Relaxed structures from a DFT study of these cases:
- tricarbonyl(trimethylenemethane)ruthenium adsorbed on a full inhibitor layer of aniline (bound by aniline → C6H6N* + ½ H2; 2.0 per nm²) on bare Co(0001)
- the reaction Ru(tmm)(CO)3 → Ru(tmm)(CO)2* + CO* (Ru(tmm)(CO)3 = tricarbonyl(trimethylenemethane)ruthenium) at a full inhibitor layer of aniline (bound by aniline → C6H6N* + ½ H2; 2.0 per nm²) on bare Co(0001)
- the reaction Ru(tmm)(CO)3 → C7H5O3Ru* + H* (by C-H scission; Ru(tmm)(CO)3 = tricarbonyl(trimethylenemethane)ruthenium) at a full inhibitor layer of aniline (bound by aniline → C6H6N* + ½ H2; 2.0 per nm²) on bare Co(0001)
- tricarbonyl(trimethylenemethane)ruthenium adsorbed on a full inhibitor layer of aniline (bound by aniline → C6H6N* + ½ H2; 2.0 per nm²), less one molecule per cell, on bare Co(0001)
- the reaction Ru(tmm)(CO)3 → Ru(tmm)(CO)2* + CO* (Ru(tmm)(CO)3 = tricarbonyl(trimethylenemethane)ruthenium) at a full inhibitor layer of aniline (bound by aniline → C6H6N* + ½ H2; 2.0 per nm²), less one molecule per cell, on bare Co(0001)
- the reaction Ru(tmm)(CO)3 → C7H5O3Ru* + H* (by C-H scission; Ru(tmm)(CO)3 = tricarbonyl(trimethylenemethane)ruthenium) at a full inhibitor layer of aniline (bound by aniline → C6H6N* + ½ H2; 2.0 per nm²), less one molecule per cell, on bare Co(0001)

They can include metastable forms and reference structures, such as a clean host or a free molecule. Learned potentials proposed many of the starting structures, and made any amorphous part.

A slab (C25Co112H24N3O3Ru, net moment 199.2 μB), relaxed in r2SCAN+rVV10 with the first 56 atoms held:
168
Lattice="13.0347 0 0 -6.5174 11.2884 0 0 0 27.5" pbc="T T F"
Co 3.724 0.537 6
Co 10.242 0.537 6
Co -0.466 1.344 6
Co 6.052 1.344 6
Co 1.862 2.15 6
Co 8.38 2.15 6
Co 4.19 2.957 6
Co 10.707 2.957 6
Co 0 3.763 6
Co 6.517 3.763 6
Co 2.328 4.569 6
Co 8.845 4.569 6
Co -1.862 5.375 6
Co 4.655 5.375 6
Co 0.465 6.182 6
Co 6.983 6.182 6
Co -3.724 6.988 6
Co 2.793 6.988 6
Co -1.397 7.794 6
Co 5.121 7.794 6
Co 0.931 8.601 6
Co 7.448 8.601 6
Co -3.259 9.407 6
Co 3.259 9.407 6
Co -0.931 10.213 6
Co 5.586 10.213 6
Co -5.121 11.02 6
Co 1.397 11.02 6
Co 5.121 0.269 8.001
Co 11.638 0.269 8.001
Co 0.931 1.075 8.001
Co 7.448 1.075 8.001
Co 3.259 1.881 8.001
Co 9.776 1.881 8.001
Co -0.931 2.688 8.001
Co 5.586 2.688 8.001
Co 1.397 3.494 8.001
Co 7.914 3.494 8.001
Co 3.724 4.3 8.001
Co 10.242 4.3 8.001
Co -0.465 5.107 8.001
Co 6.052 5.107 8.001
Co 1.862 5.913 8.001
Co 8.38 5.913 8.001
Co -2.328 6.719 8.001
Co 4.19 6.719 8.001
Co 0 7.526 8.001
Co 6.517 7.526 8.001
Co -4.19 8.332 8.001
Co 2.328 8.332 8.001
Co -1.862 9.138 8.001
Co 4.655 9.138 8.001
Co 0.466 9.945 8.001
Co 6.983 9.945 8.001
Co -3.724 10.751 8.001
Co 2.793 10.751 8.001
Co 10.24 0.572 10.046
Co -0.464 1.367 10.037
Co 6.503 3.761 10.038
Co -1.855 5.365 10.039
Co 4.661 5.394 10.049
Co 5.138 7.806 10.043
Co -3.262 9.388 10.048
Co 1.385 11.028 10.032
Co 3.723 0.538 10.061
Co 6.043 1.356 10.083
Co 8.404 2.139 10.07
Co 1.87 2.162 10.079
Co 4.195 2.941 10.058
Co 10.703 2.969 10.079
Co 0.031 3.777 10.066
Co 2.324 4.569 10.055
Co 8.881 4.581 10.071
Co 0.488 6.213 10.075
Co 7.009 6.187 10.061
Co -3.746 7.01 10.069
Co 2.799 7.021 10.084
Co -1.361 7.799 10.054
Co 0.949 8.591 10.099
Co 7.465 8.639 10.106
Co 3.245 9.409 10.057
Co -0.931 10.232 10.063
Co 5.604 10.226 10.056
Co -5.143 11.021 10.056
Co 11.593 0.297 11.937
Co -0.907 2.7 11.948
Co 7.88 3.525 11.902
Co 3.785 4.278 11.937
Co -2.345 6.713 11.901
Co 4.653 9.182 11.935
Co -3.763 10.731 11.922
Co 2.791 10.8 11.926
Co 0.896 1.104 11.977
Co 7.428 1.073 12.019
Co 3.284 1.881 12.043
Co -0.463 5.113 11.957
Co 6.056 5.126 11.973
Co 1.92 5.917 11.994
Co 4.254 6.747 11.99
Co 6.521 7.533 11.966
Co -1.857 9.139 11.951
Co 0.475 9.963 11.97
Co 5.129 0.264 12.072
Co 9.777 1.948 12.149
Co 5.601 2.69 12.063
Co 1.424 3.469 12.097
Co 10.313 4.336 12.102
Co 8.388 5.887 12.076
Co -0.047 7.535 12.115
Co -4.174 8.297 12.126
Co 2.374 8.382 12.151
Co 6.923 9.973 12.156
N 3.871 0.759 13.604
N 6.653 2.024 13.674
N 2.192 4.482 13.675
C 7.752 2.886 13.885
C 7.495 4.298 13.877
C 0.426 6.125 13.911
C -3.102 9.647 13.886
C -3.564 11.006 13.891
C -4.988 11.221 13.932
H 3.143 4.295 14.008
C 1.828 5.795 13.962
C 2.79 6.869 14.016
H 1.183 0.959 14.112
C 9.102 2.399 14.1
H 6.465 4.605 14.096
C 9.904 4.767 14.134
H -0.258 5.295 14.12
C 8.546 5.258 14.081
C -0.012 7.471 14.137
C 0.965 8.523 14.103
H -2.028 9.511 14.057
C 10.169 3.359 14.159
H 3.832 6.614 14.228
C 2.361 8.223 14.198
C -3.988 8.552 14.157
C 7.641 8.801 14.193
C 7.141 10.137 14.196
H 4.161 1.322 14.401
H 6.523 1.31 14.384
H 0.645 9.524 14.379
H 11.136 3.027 14.522
H -2.374 5.43 14.541
H 6.975 8.003 14.511
H 9.235 1.422 14.556
H 8.291 6.154 14.636
H -3.576 7.649 14.586
H -0.989 7.655 14.568
H 3.046 8.961 14.595
H 6.16 10.346 14.604
H 4.907 3.156 15.189
H 3.261 3.564 15.93
O -0.644 10.739 16.016
C 4.3 3.292 16.081
C 5.342 0.286 16.596
H 6.881 2.986 16.655
C 4.936 3.691 17.298
O 1.653 0.66 17.388
C 2.734 1.017 17.494
C 6.234 3.133 17.513
Ru 4.533 1.672 17.619
H 3.048 4.016 18.315
C 4.08 3.712 18.442
H 6.727 3.304 18.462
C 4.975 0.898 19.31
H 4.514 3.89 19.418
O 5.25 0.484 20.34

A slab (C25Co112H24N3O3Ru, net moment 199.3 μB), relaxed in r2SCAN+rVV10 with the first 56 atoms held:
168
Lattice="13.0347 0 0 -6.5174 11.2884 0 0 0 27.5" pbc="T T F"
Co 3.724 0.537 6
Co 10.242 0.537 6
Co -0.466 1.344 6
Co 6.052 1.344 6
Co 1.862 2.15 6
Co 8.38 2.15 6
Co 4.19 2.957 6
Co 10.707 2.957 6
Co 0 3.763 6
Co 6.517 3.763 6
Co 2.328 4.569 6
Co 8.845 4.569 6
Co -1.862 5.375 6
Co 4.655 5.375 6
Co 0.465 6.182 6
Co 6.983 6.182 6
Co -3.724 6.988 6
Co 2.793 6.988 6
Co -1.397 7.794 6
Co 5.121 7.794 6
Co 0.931 8.601 6
Co 7.448 8.601 6
Co -3.259 9.407 6
Co 3.259 9.407 6
Co -0.931 10.213 6
Co 5.586 10.213 6
Co -5.121 11.02 6
Co 1.397 11.02 6
Co 5.121 0.269 8.001
Co 11.638 0.269 8.001
Co 0.931 1.075 8.001
Co 7.448 1.075 8.001
Co 3.259 1.881 8.001
Co 9.776 1.881 8.001
Co -0.931 2.688 8.001
Co 5.586 2.688 8.001
Co 1.397 3.494 8.001
Co 7.914 3.494 8.001
Co 3.724 4.3 8.001
Co 10.242 4.3 8.001
Co -0.465 5.107 8.001
Co 6.052 5.107 8.001
Co 1.862 5.913 8.001
Co 8.38 5.913 8.001
Co -2.328 6.719 8.001
Co 4.19 6.719 8.001
Co 0 7.526 8.001
Co 6.517 7.526 8.001
Co -4.19 8.332 8.001
Co 2.328 8.332 8.001
Co -1.862 9.138 8.001
Co 4.655 9.138 8.001
Co 0.466 9.945 8.001
Co 6.983 9.945 8.001
Co -3.724 10.751 8.001
Co 2.793 10.751 8.001
Co 10.242 0.57 10.04
Co -0.462 1.353 10.035
Co 0.474 6.195 10.018
Co 7.007 6.186 10.023
Co -1.366 7.804 10.032
Co 3.254 9.409 10.044
Co -0.945 10.232 10.043
Co -5.141 11.013 10.05
Co 1.386 11.047 10.024
Co 3.715 0.545 10.059
Co 6.036 1.364 10.094
Co 1.872 2.162 10.09
Co 8.411 2.151 10.084
Co 4.204 2.961 10.089
Co 10.691 2.974 10.121
Co 6.526 3.75 10.052
Co 0.021 3.758 10.056
Co 2.318 4.567 10.085
Co 8.881 4.566 10.062
Co -1.859 5.36 10.051
Co 4.632 5.396 10.065
Co -3.717 7.013 10.059
Co 2.824 7.02 10.127
Co 5.134 7.776 10.067
Co 0.957 8.612 10.058
Co 7.478 8.629 10.101
Co -3.256 9.384 10.054
Co 5.601 10.196 10.056
Co 11.617 0.248 11.912
Co -0.425 5.103 11.928
Co 6.04 5.133 11.904
Co 8.403 5.922 11.939
Co -2.284 6.72 11.92
Co 4.622 9.119 11.94
Co 0.449 9.991 11.92
Co -3.761 10.711 11.918
Co 2.77 10.764 11.909
Co 0.904 1.084 11.97
Co 7.42 1.1 12.002
Co 3.302 1.871 12.049
Co -0.898 2.692 11.964
Co 7.934 3.561 11.966
Co 3.72 4.259 12.017
Co 1.825 5.944 11.952
Co 0.024 7.546 11.968
Co 6.544 7.521 11.956
Co -1.823 9.126 11.969
Co 5.121 0.261 12.059
Co 9.832 1.833 12.149
Co 5.638 2.728 12.11
Co 1.422 3.442 12.141
Co -4.146 8.283 12.143
Co 6.92 9.943 12.141
Co 10.301 4.357 12.159
Co 4.236 6.731 12.171
Co 2.284 8.413 12.15
N 3.863 0.722 13.614
N 6.627 1.967 13.74
N 2.51 4.046 13.718
C 7.897 2.529 13.934
C 2.583 5.432 13.927
C -3.108 9.587 13.907
C -3.563 10.953 13.886
C -4.986 11.177 13.909
C 8.012 3.953 14.009
C 1.374 6.194 13.974
H 1.197 0.92 14.088
C 9.08 1.714 14.139
C 9.317 4.561 14.128
C 1.444 7.638 14.082
H -2.036 9.423 14.08
C 10.352 2.325 14.226
C 10.482 3.761 14.21
C 3.855 6.094 14.158
C 3.907 7.504 14.241
C 2.699 8.29 14.206
C -4.011 8.503 14.178
C 7.621 8.765 14.192
C 7.129 10.104 14.18
H 6.487 1.112 14.27
H 3.114 3.499 14.322
H 7.134 4.515 14.314
H 0.465 5.682 14.278
H 8.944 0.68 14.439
H 4.276 1.16 14.435
H 0.553 8.167 14.403
H 4.683 5.491 14.518
H 9.366 5.59 14.461
H 6.96 7.965 14.512
H 11.197 1.739 14.569
H -1.631 4.194 14.578
H -3.625 7.591 14.612
H 4.803 7.978 14.624
H 2.729 9.3 14.598
H 6.154 10.326 14.597
H 5.19 2.871 15.469
O -0.013 10.401 15.589
H 3.557 3.034 16.333
C -0.615 11.078 16.295
C 4.613 2.787 16.386
H 7.23 2.535 16.809
O -4.317 11.016 17.244
C 3.255 0.15 17.369
Ru 5.011 0.902 17.563
C 5.274 2.968 17.64
C 6.613 2.47 17.698
H 7.135 2.481 18.647
C 4.468 2.703 18.789
H 3.416 2.958 18.757
C -0.972 11.143 19.067
H 4.932 2.712 19.768
O -0.649 10.553 19.992

A slab (C25Co112H24N3O3Ru, net moment 197.7 μB), relaxed in r2SCAN+rVV10 with the first 56 atoms held:
168
Lattice="13.0347 0 0 -6.5174 11.2884 0 0 0 27.5" pbc="T T F"
Co 3.724 0.537 6
Co 10.242 0.537 6
Co -0.466 1.344 6
Co 6.052 1.344 6
Co 1.862 2.15 6
Co 8.38 2.15 6
Co 4.19 2.957 6
Co 10.707 2.957 6
Co 0 3.763 6
Co 6.517 3.763 6
Co 2.328 4.569 6
Co 8.845 4.569 6
Co -1.862 5.375 6
Co 4.655 5.375 6
Co 0.465 6.182 6
Co 6.983 6.182 6
Co -3.724 6.988 6
Co 2.793 6.988 6
Co -1.397 7.794 6
Co 5.121 7.794 6
Co 0.931 8.601 6
Co 7.448 8.601 6
Co -3.259 9.407 6
Co 3.259 9.407 6
Co -0.931 10.213 6
Co 5.586 10.213 6
Co -5.121 11.02 6
Co 1.397 11.02 6
Co 5.121 0.269 8.001
Co 11.638 0.269 8.001
Co 0.931 1.075 8.001
Co 7.448 1.075 8.001
Co 3.259 1.881 8.001
Co 9.776 1.881 8.001
Co -0.931 2.688 8.001
Co 5.586 2.688 8.001
Co 1.397 3.494 8.001
Co 7.914 3.494 8.001
Co 3.724 4.3 8.001
Co 10.242 4.3 8.001
Co -0.465 5.107 8.001
Co 6.052 5.107 8.001
Co 1.862 5.913 8.001
Co 8.38 5.913 8.001
Co -2.328 6.719 8.001
Co 4.19 6.719 8.001
Co 0 7.526 8.001
Co 6.517 7.526 8.001
Co -4.19 8.332 8.001
Co 2.328 8.332 8.001
Co -1.862 9.138 8.001
Co 4.655 9.138 8.001
Co 0.466 9.945 8.001
Co 6.983 9.945 8.001
Co -3.724 10.751 8.001
Co 2.793 10.751 8.001
Co 3.718 0.56 10.019
Co 6.056 1.34 10.03
Co 8.391 2.138 10.009
Co 1.853 2.167 10.041
Co 4.197 2.972 10.042
Co 2.814 6.997 10.007
Co -5.132 11.018 10.014
Co 1.422 11.007 10.03
Co 10.262 0.526 10.072
Co -0.491 1.33 10.058
Co 10.704 2.981 10.051
Co 0.01 3.789 10.068
Co 6.51 3.776 10.06
Co 2.355 4.581 10.068
Co 8.857 4.599 10.067
Co -1.842 5.364 10.079
Co 4.689 5.38 10.064
Co 0.46 6.185 10.11
Co 7 6.179 10.061
Co -3.726 6.998 10.083
Co -1.367 7.812 10.079
Co 5.136 7.835 10.058
Co 0.939 8.592 10.061
Co 7.487 8.623 10.077
Co -3.242 9.401 10.081
Co 3.293 9.42 10.078
Co -0.931 10.202 10.056
Co 5.609 10.214 10.125
Co 5.082 0.278 11.944
Co 0.928 1.085 11.921
Co 9.794 1.882 11.936
Co -0.9 2.705 11.939
Co 7.962 3.438 11.901
Co 1.948 5.975 11.94
Co -2.28 6.714 11.929
Co 4.239 6.696 11.923
Co 6.541 7.526 11.92
Co 2.345 8.342 11.934
Co -3.759 10.803 11.894
Co 7.428 1.078 11.951
Co 3.295 1.923 11.995
Co 5.628 2.647 11.999
Co 1.47 3.488 12.003
Co 0.42 9.971 11.957
Co 3.803 4.268 12.06
Co 10.235 4.291 12.068
Co -0.457 5.1 12.143
Co 6.126 5.086 12.093
Co 8.413 5.928 12.1
Co 0.022 7.564 12.103
Co -4.163 8.294 12.124
Co -1.923 9.152 12.12
Co 7.045 9.94 12.09
Co 2.753 10.76 12.06
Co 11.617 0.27 12.157
Co 4.678 9.125 12.179
N 6.675 1.936 13.63
N 3.884 1.102 13.671
N 2.607 3.892 13.656
C 1.989 10.561 13.707
C 11.693 0.942 13.825
C 8.87 3.046 13.884
C 7.445 3.084 13.88
C 1.734 4.958 13.897
C 2.297 6.265 13.943
C 4.827 8.624 13.914
C -4.637 11.068 13.866
C -3.199 11.148 13.875
C 6.747 4.333 14.013
C 1.431 7.402 14.017
H 1.354 0.71 14.1
H 9.336 2.07 14.054
C 9.645 4.229 14.107
C 0.315 4.786 14.148
C 7.511 5.536 14.11
C 8.942 5.482 14.143
C -5.281 9.824 14.136
C -2.395 9.964 14.071
H 4.752 1.289 14.167
H 3.344 6.362 14.216
C 0.037 7.254 14.196
C -4.495 8.644 14.215
C -3.069 8.71 14.158
H 6.765 1.191 14.317
H 2.569 3.103 14.294
C -0.509 5.929 14.258
H 1.89 8.346 14.278
O 0.917 10.438 14.268
Ru 3.942 10.526 14.35
H 5.734 4.301 14.408
O -0.923 1.805 14.543
H -0.036 3.819 14.487
H 6.991 6.403 14.491
H -2.513 7.862 14.533
H -1.4 10.085 14.489
H 10.6 4.118 14.61
H -3.574 6.325 14.572
H -0.513 8.088 14.609
H 6.769 9.834 14.576
H -1.504 5.815 14.663
O 5.216 7.785 14.668
H 8.084 7.784 14.674
C 9.748 0.556 16.007
H 8.668 0.642 16.056
H 10.315 1.473 16.106
C 3.079 9.451 16.112
H 1.998 9.504 16.162
C 5.229 10.505 16.205
H 12.368 0.098 16.301
H 3.532 8.481 16.279
H 5.695 9.547 16.401
C 3.828 10.62 16.43

A slab (C18Co112H18N3, net moment 199.8 μB), relaxed in r2SCAN+rVV10 with the first 56 atoms held:
151
Lattice="13.0347 0 0 -6.5174 11.2884 0 0 0 22.5" pbc="T T F"
Co 3.724 0.537 6
Co 10.242 0.537 6
Co -0.466 1.344 6
Co 6.052 1.344 6
Co 1.862 2.15 6
Co 8.38 2.15 6
Co 4.19 2.957 6
Co 10.707 2.957 6
Co 0 3.763 6
Co 6.517 3.763 6
Co 2.328 4.569 6
Co 8.845 4.569 6
Co -1.862 5.375 6
Co 4.655 5.375 6
Co 0.465 6.182 6
Co 6.983 6.182 6
Co -3.724 6.988 6
Co 2.793 6.988 6
Co -1.397 7.794 6
Co 5.121 7.794 6
Co 0.931 8.601 6
Co 7.448 8.601 6
Co -3.259 9.407 6
Co 3.259 9.407 6
Co -0.931 10.213 6
Co 5.586 10.213 6
Co -5.121 11.02 6
Co 1.397 11.02 6
Co 5.121 0.269 8.001
Co 11.638 0.269 8.001
Co 0.931 1.075 8.001
Co 7.448 1.075 8.001
Co 3.259 1.881 8.001
Co 9.776 1.881 8.001
Co -0.931 2.688 8.001
Co 5.586 2.688 8.001
Co 1.397 3.494 8.001
Co 7.914 3.494 8.001
Co 3.724 4.3 8.001
Co 10.242 4.3 8.001
Co -0.465 5.107 8.001
Co 6.052 5.107 8.001
Co 1.862 5.913 8.001
Co 8.38 5.913 8.001
Co -2.328 6.719 8.001
Co 4.19 6.719 8.001
Co 0 7.526 8.001
Co 6.517 7.526 8.001
Co -4.19 8.332 8.001
Co 2.328 8.332 8.001
Co -1.862 9.138 8.001
Co 4.655 9.138 8.001
Co 0.466 9.945 8.001
Co 6.983 9.945 8.001
Co -3.724 10.751 8.001
Co 2.793 10.751 8.001
Co 10.245 0.538 10.034
Co -0.453 1.354 10.039
Co 10.72 2.952 10.036
Co 8.846 4.569 10.049
Co 6.994 6.196 10.046
Co 2.798 7 10.022
Co 5.14 7.804 10.043
Co 3.259 9.412 10.046
Co 1.404 11.031 10.024
Co 3.725 0.547 10.063
Co 6.033 1.373 10.088
Co 1.878 2.163 10.078
Co 8.387 2.179 10.059
Co 4.213 2.97 10.096
Co 0.022 3.794 10.072
Co 6.534 3.768 10.119
Co 2.347 4.581 10.086
Co -1.842 5.369 10.054
Co 4.664 5.37 10.057
Co 0.444 6.191 10.129
Co -3.709 7.006 10.067
Co -1.363 7.804 10.069
Co 0.923 8.598 10.067
Co 7.479 8.626 10.109
Co -3.259 9.387 10.05
Co -0.938 10.243 10.058
Co 5.611 10.213 10.063
Co -5.132 11.016 10.051
Co 11.603 0.275 11.945
Co 7.484 1.041 11.915
Co -0.924 2.69 11.946
Co 10.226 4.276 11.948
Co 8.397 5.892 11.944
Co -2.29 6.674 11.941
Co 4.19 6.746 11.927
Co 0.463 9.991 11.948
Co -3.742 10.724 11.921
Co 0.905 1.098 11.971
Co 9.796 1.881 11.958
Co 1.459 3.471 12.034
Co 6.034 5.182 11.982
Co 1.896 5.983 11.961
Co 6.521 7.532 11.989
Co 2.31 8.358 11.971
Co -1.83 9.138 11.964
Co 4.634 9.151 11.954
Co 2.8 10.753 11.976
Co 5.156 0.29 12.067
Co 3.32 1.894 12.052
Co 5.67 2.718 12.138
Co 7.945 3.467 12.112
Co 3.753 4.279 12.082
Co -0.5 5.063 12.15
Co -4.151 8.281 12.136
Co 6.931 9.965 12.116
Co -0.001 7.596 12.165
N 3.833 0.759 13.626
N 2.574 4.009 13.696
N 6.836 2.962 13.756
C 1.622 5.018 13.918
C -3.121 9.608 13.926
C -3.576 10.974 13.889
C -5.001 11.19 13.881
C 2.047 6.38 13.997
H 1.171 0.93 14.065
H 7.281 2.12 14.116
C 0.222 4.69 14.13
C 1.058 7.428 14.124
C 7.604 8.773 14.142
H -2.051 9.467 14.108
C 7.112 10.115 14.139
C -0.736 5.723 14.229
C -0.32 7.107 14.214
C -4.025 8.517 14.171
H 5.058 4.884 14.251
H 3.071 6.577 14.301
H 4.442 1.029 14.395
H 2.548 3.235 14.355
H -0.024 3.686 14.461
H 6.937 7.975 14.455
H 1.393 8.404 14.464
H 6.133 10.335 14.547
H -1.726 5.488 14.603
H -3.663 7.587 14.594
H -0.998 7.837 14.636
C 6.933 3.962 14.741
C 5.954 4.954 14.864
H 8.799 3.236 15.525
C 8.03 3.997 15.618
C 6.084 5.967 15.807
H 5.307 6.721 15.884
C 8.15 5.008 16.558
C 7.183 6.008 16.656
H 9.009 5.019 17.22
H 7.28 6.795 17.394

A slab (C25Co112H24N3O3Ru, net moment 197.7 μB), relaxed in r2SCAN+rVV10 with the first 56 atoms held:
168
Lattice="13.0347 0 0 -6.5174 11.2884 0 0 0 27.5" pbc="T T F"
Co 3.724 0.537 6
Co 10.242 0.537 6
Co -0.466 1.344 6
Co 6.052 1.344 6
Co 1.862 2.15 6
Co 8.38 2.15 6
Co 4.19 2.957 6
Co 10.707 2.957 6
Co 0 3.763 6
Co 6.517 3.763 6
Co 2.328 4.569 6
Co 8.845 4.569 6
Co -1.862 5.375 6
Co 4.655 5.375 6
Co 0.465 6.182 6
Co 6.983 6.182 6
Co -3.724 6.988 6
Co 2.793 6.988 6
Co -1.397 7.794 6
Co 5.121 7.794 6
Co 0.931 8.601 6
Co 7.448 8.601 6
Co -3.259 9.407 6
Co 3.259 9.407 6
Co -0.931 10.213 6
Co 5.586 10.213 6
Co -5.121 11.02 6
Co 1.397 11.02 6
Co 5.121 0.269 8.001
Co 11.638 0.269 8.001
Co 0.931 1.075 8.001
Co 7.448 1.075 8.001
Co 3.259 1.881 8.001
Co 9.776 1.881 8.001
Co -0.931 2.688 8.001
Co 5.586 2.688 8.001
Co 1.397 3.494 8.001
Co 7.914 3.494 8.001
Co 3.724 4.3 8.001
Co 10.242 4.3 8.001
Co -0.465 5.107 8.001
Co 6.052 5.107 8.001
Co 1.862 5.913 8.001
Co 8.38 5.913 8.001
Co -2.328 6.719 8.001
Co 4.19 6.719 8.001
Co 0 7.526 8.001
Co 6.517 7.526 8.001
Co -4.19 8.332 8.001
Co 2.328 8.332 8.001
Co -1.862 9.138 8.001
Co 4.655 9.138 8.001
Co 0.466 9.945 8.001
Co 6.983 9.945 8.001
Co -3.724 10.751 8.001
Co 2.793 10.751 8.001
Co 3.718 0.556 10.019
Co 6.051 1.339 10.029
Co 8.394 2.134 10.009
Co 2.815 7.002 10.02
Co -5.145 11.02 10.025
Co 1.411 11.002 10.03
Co 10.259 0.525 10.056
Co -0.483 1.342 10.061
Co 1.849 2.159 10.055
Co 4.196 2.969 10.051
Co 10.703 2.973 10.05
Co 0.02 3.788 10.055
Co 6.512 3.77 10.059
Co 2.36 4.584 10.07
Co 8.857 4.595 10.063
Co -1.84 5.357 10.076
Co 4.688 5.376 10.067
Co 0.467 6.183 10.106
Co 7.002 6.171 10.056
Co -3.726 6.993 10.082
Co -1.367 7.808 10.077
Co 5.141 7.826 10.052
Co 0.943 8.589 10.076
Co 7.483 8.623 10.074
Co -3.244 9.397 10.074
Co 3.293 9.415 10.085
Co -0.932 10.196 10.066
Co 5.603 10.216 10.103
Co 7.43 1.077 11.941
Co 9.806 1.871 11.937
Co 7.968 3.43 11.9
Co -2.283 6.71 11.927
Co 4.256 6.691 11.929
Co 6.552 7.512 11.913
Co -3.767 10.799 11.887
Co 5.082 0.283 11.953
Co 0.927 1.095 11.981
Co 3.29 1.922 12.002
Co -0.903 2.733 11.985
Co 5.629 2.655 12.006
Co 1.467 3.5 11.992
Co 1.955 5.984 11.953
Co 2.359 8.351 11.972
Co 0.417 9.968 11.981
Co 2.762 10.778 12.033
Co 11.612 0.249 12.14
Co 3.801 4.262 12.071
Co 10.238 4.286 12.067
Co -0.463 5.103 12.132
Co 6.13 5.077 12.092
Co 8.416 5.916 12.102
Co 0.021 7.555 12.093
Co -4.174 8.289 12.115
Co -1.926 9.145 12.113
Co 4.706 9.125 12.14
Co 7.031 9.94 12.075
C 12.152 1.351 13.451
N 3.941 1.034 13.633
N 6.685 1.901 13.626
N 2.591 3.841 13.664
C 1.919 10.419 13.668
C 8.876 3.019 13.872
C 7.452 3.051 13.875
C 1.704 4.899 13.894
C 4.715 8.513 13.915
C -4.596 11.033 13.877
C -3.163 11.09 13.872
H 9.35 2.042 14.024
C 6.748 4.298 14.006
C 2.268 6.202 13.971
C 1.409 7.338 14.05
H 1.415 0.677 14.127
C 9.647 4.202 14.102
C 0.28 4.729 14.119
C 7.508 5.503 14.105
C 8.94 5.453 14.142
C -5.263 9.792 14.11
C -2.373 9.9 14.082
H 4.763 1.268 14.183
C -0.541 5.878 14.224
C 0.013 7.2 14.19
C -4.489 8.605 14.206
C -3.064 8.66 14.172
O 0.813 10.341 14.185
H 6.774 1.153 14.311
H 2.528 3.046 14.293
H 3.31 6.288 14.255
H 1.871 8.273 14.329
Ru 3.813 10.288 14.265
H 5.738 4.263 14.41
H -0.073 3.768 14.475
H 6.986 6.365 14.494
H -2.517 7.803 14.539
H 6.771 9.804 14.516
H -1.375 10.01 14.492
O -0.657 1.747 14.56
H 10.597 4.091 14.613
H -1.537 5.766 14.626
H -3.582 6.294 14.58
O 5.126 7.612 14.588
H 8.075 7.746 14.649
H -0.539 8.031 14.604
C 9.76 0.488 15.847
H 8.688 0.638 15.932
H 10.383 1.374 15.853
C 3 9.398 16.133
C 5.183 10.383 16.065
H 5.827 11.254 16.05
H 1.922 9.486 16.21
H 5.633 9.428 16.309
C 3.799 10.559 16.336
H 3.426 8.425 16.352
